Relaxed crystal structures

K2Cu3Se3 (P63/mcm), relaxed in r2SCAN+rVV10:
{"group": "P6_3/mcm", "cell": {"a": 6.959, "c": 10.006}, "sites": [["K", "4d", "1/3", "2/3", 0], ["Cu", "6g", 0.3282, 0, 0.25], ["Se", "6g", 0.6632, 0, 0.25]]}

CsCu3Se3 (P63/mcm), relaxed in r2SCAN+rVV10:
{"group": "P6_3/mcm", "cell": {"a": 6.821, "c": 12.194}, "sites": [["Cs", "2b", 0, 0, 0], ["Cu", "6g", 0.3358, 0, 0.25], ["Se", "6g", 0.6684, 0, 0.25]]}

K2Cu3Se3 (Cmcm), relaxed in r2SCAN+rVV10:
{"group": "Cmcm", "cell": {"a": 4.058, "b": 20.657, "c": 10.082}, "sites": [["K", "8f", 0, 0.3449, 0.0004], ["Cu", "4c", 0, 0.107, 0.25], ["Cu", "4c", 0, 0.4448, 0.25], ["Cu", "4c", 0, 0.7767, 0.25], ["Se", "4c", 0, 0.2211, 0.25], ["Se", "4c", 0, 0.5551, 0.25], ["Se", "4c", 0, 0.889, 0.25]]}

K3Cu5Se5 (Cmcm), relaxed in r2SCAN+rVV10:
{"group": "Cmcm", "cell": {"a": 20.075, "b": 6.898, "c": 10.082}, "sites": [["K", "4a", 0, 0, 0], ["K", "8e", 0.1988, 0, 0], ["Cu", "4c", 0, 0.3363, 0.25], ["Cu", "8g", 0.1977, 0.3367, 0.25], ["Cu", "8g", 0.4002, 0.3277, 0.25], ["Se", "4c", 0, 0.6678, 0.25], ["Se", "8g", 0.2015, 0.6707, 0.25], ["Se", "8g", 0.4007, 0.6649, 0.25]]}

Na2Cu3Se3 (Cmcm), relaxed in r2SCAN+rVV10:
{"group": "Cmcm", "cell": {"a": 4.042, "b": 20.652, "c": 8.317}, "sites": [["Na", "8f", 0, 0.3404, 0.0016], ["Cu", "4c", 0, 0.1087, 0.25], ["Cu", "4c", 0, 0.4475, 0.25], ["Cu", "4c", 0, 0.7786, 0.25], ["Se", "4c", 0, 0.2228, 0.25], ["Se", "4c", 0, 0.5582, 0.25], ["Se", "4c", 0, 0.8906, 0.25]]}

Rb2Cu3Se3 (Cmcm), relaxed in r2SCAN+rVV10:
{"group": "Cmcm", "cell": {"a": 4.084, "b": 20.574, "c": 10.846}, "sites": [["Rb", "8f", 0, 0.3476, 0.0001], ["Cu", "4c", 0, 0.1056, 0.25], ["Cu", "4c", 0, 0.4429, 0.25], ["Cu", "4c", 0, 0.775, 0.25], ["Se", "4c", 0, 0.2203, 0.25], ["Se", "4c", 0, 0.5538, 0.25], ["Se", "4c", 0, 0.8882, 0.25]]}

Rb3Cu5Se5 (Cmcm), relaxed in r2SCAN+rVV10:
{"group": "Cmcm", "cell": {"a": 19.898, "b": 6.966, "c": 10.984}, "sites": [["Rb", "4a", 0, 0, 0], ["Rb", "8e", 0.3799, 0, 0], ["Cu", "4c", 0, 0.3436, 0.25], ["Cu", "8g", 0.2017, 0.3366, 0.25], ["Cu", "8g", 0.398, 0.3419, 0.25], ["Se", "4c", 0, 0.675, 0.25], ["Se", "8g", 0.2001, 0.6688, 0.25], ["Se", "8g", 0.4002, 0.6736, 0.25]]}

Rb3Cu5Se5 (C2221), relaxed in r2SCAN+rVV10:
{"group": "C222_1", "cell": {"a": 6.929, "b": 19.733, "c": 11.201}, "sites": [["Rb", "4b", 0, 0.0352, 0.25], ["Rb", "4b", 0, 0.4056, 0.25], ["Rb", "4b", 0, 0.7708, 0.25], ["Cu", "4a", 0.6792, 0, 0], ["Cu", "8c", 0.1823, 0.1021, 0.987], ["Cu", "8c", 0.1829, 0.3018, 0.0084], ["Se", "4a", 0.3452, 0, 0], ["Se", "8c", 0.1487, 0.0985, 0.5362], ["Se", "8c", 0.1498, 0.2978, 0.4762]]}

Rb3Cu5Se5 (C2221), relaxed in PBEsol:
{"group": "C222_1", "cell": {"a": 6.896, "b": 19.696, "c": 11.279}, "sites": [["Rb", "4b", 0, 0.0346, 0.25], ["Rb", "4b", 0, 0.4044, 0.25], ["Rb", "4b", 0, 0.7704, 0.25], ["Cu", "4a", 0.6775, 0, 0], ["Cu", "8c", 0.1801, 0.1017, 0.9876], ["Cu", "8c", 0.1805, 0.3015, 0.0084], ["Se", "4a", 0.3432, 0, 0], ["Se", "8c", 0.1515, 0.0986, 0.534], ["Se", "8c", 0.1526, 0.298, 0.4779]]}

Rb4Cu7Se7 (C2221), relaxed in r2SCAN+rVV10:
{"group": "C222_1", "cell": {"a": 6.933, "b": 27.642, "c": 11.438}, "sites": [["Rb", "4b", 0, 0.9697, 0.25], ["Rb", "4b", 0, 0.5625, 0.25], ["Rb", "4b", 0, 0.1491, 0.25], ["Rb", "4b", 0, 0.738, 0.25], ["Cu", "4a", 0.6731, 0, 0], ["Cu", "8c", 0.1768, 0.0727, 0.0164], ["Cu", "8c", 0.1736, 0.214, 0.0084], ["Cu", "8c", 0.1755, 0.3576, 0.9901], ["Se", "4a", 0.3387, 0, 0], ["Se", "8c", 0.844, 0.0705, 0.0313], ["Se", "8c", 0.8404, 0.2148, 0.0157], ["Se", "8c", 0.846, 0.3561, 0.9628]]}

K3Cu5Se5 (C2221), relaxed in r2SCAN+rVV10:
{"group": "C222_1", "cell": {"a": 6.935, "b": 19.736, "c": 10.435}, "sites": [["K", "4b", 0, 0.0264, 0.25], ["K", "4b", 0, 0.4037, 0.25], ["K", "4b", 0, 0.777, 0.25], ["Cu", "4a", 0.6723, 0, 0], ["Cu", "8c", 0.1764, 0.1021, 0.9897], ["Cu", "8c", 0.1772, 0.3016, 0.0066], ["Se", "4a", 0.339, 0, 0], ["Se", "8c", 0.1547, 0.0986, 0.5332], ["Se", "8c", 0.1549, 0.2981, 0.4779]]}

Rb3Cu5Se5 (P4/nmm), relaxed in r2SCAN+rVV10:
{"group": "P4/nmm", "origin": 2, "cell": {"a": 4.049, "c": 35.647}, "sites": [["Rb", "2c", 0.25, 0.25, 0.9045], ["Rb", "2c", 0.25, 0.25, 0.287], ["Rb", "2c", 0.25, 0.25, 0.5357], ["Cu", "2a", 0.75, 0.25, 0], ["Cu", "4f", 0.75, 0.25, 0.1911], ["Cu", "4f", 0.75, 0.25, 0.3816], ["Se", "2c", 0.25, 0.25, 0.0389], ["Se", "2c", 0.25, 0.25, 0.1522], ["Se", "2c", 0.25, 0.25, 0.7699], ["Se", "2c", 0.25, 0.25, 0.6562], ["Se", "2c", 0.25, 0.25, 0.424]]}

Rb3Cu5Se5 (Imm2), relaxed in r2SCAN+rVV10:
{"group": "Imm2", "cell": {"a": 13.484, "b": 3.984, "c": 12.352}, "sites": [["Rb", "2a", 0, 0, 0], ["Rb", "4c", 0.3255, 0, 0.0822], ["Cu", "2b", 0, 0.5, 0.3306], ["Cu", "4c", 0.1354, 0, 0.3055], ["Cu", "4c", 0.2439, 0, 0.8208], ["Se", "2a", 0, 0, 0.4453], ["Se", "4c", 0.3677, 0, 0.6893], ["Se", "4c", 0.3166, 0, 0.3875]]}

K2Cu3Se3 (C2/m), relaxed in r2SCAN+rVV10:
{"group": "C2/m", "cell": {"a": 14.203, "b": 3.897, "c": 13.163, "beta": 92.8}, "sites": [["K", "4i", 0.0281, 0, 0.353], ["K", "4i", 0.1142, 0, 0.0723], ["Cu", "4i", 0.2313, 0, 0.5644], ["Cu", "4i", 0.2893, 0, 0.2897], ["Cu", "4i", 0.1594, 0, 0.818], ["Se", "4i", 0.3696, 0, 0.4581], ["Se", "4i", 0.3084, 0, 0.7448], ["Se", "4i", 0.4196, 0, 0.1367]]}

K2Cu3Se3 (P4/nmm), relaxed in r2SCAN+rVV10:
{"group": "P4/nmm", "origin": 2, "cell": {"a": 4.064, "c": 20.773}, "sites": [["K", "2c", 0.25, 0.25, 0.8432], ["K", "2c", 0.25, 0.25, 0.442], ["Cu", "2a", 0.75, 0.25, 0], ["Cu", "4f", 0.75, 0.25, 0.3113], ["Se", "2c", 0.25, 0.25, 0.0663], ["Se", "2c", 0.25, 0.25, 0.247], ["Se", "2c", 0.25, 0.25, 0.6151]]}

K2Cu3Se3 (Cmc21), relaxed in r2SCAN+rVV10:
{"group": "Cmc2_1", "cell": {"a": 4.053, "b": 20.45, "c": 10.296}, "sites": [["K", "4a", 0, 0.9795, 0.005], ["K", "4a", 0, 0.6808, 0.9899], ["Cu", "4a", 0, 0.1193, 0.2385], ["Cu", "4a", 0, 0.4504, 0.2677], ["Cu", "4a", 0, 0.7867, 0.232], ["Se", "4a", 0, 0.2317, 0.2203], ["Se", "4a", 0, 0.5628, 0.2369], ["Se", "4a", 0, 0.8969, 0.2848]]}
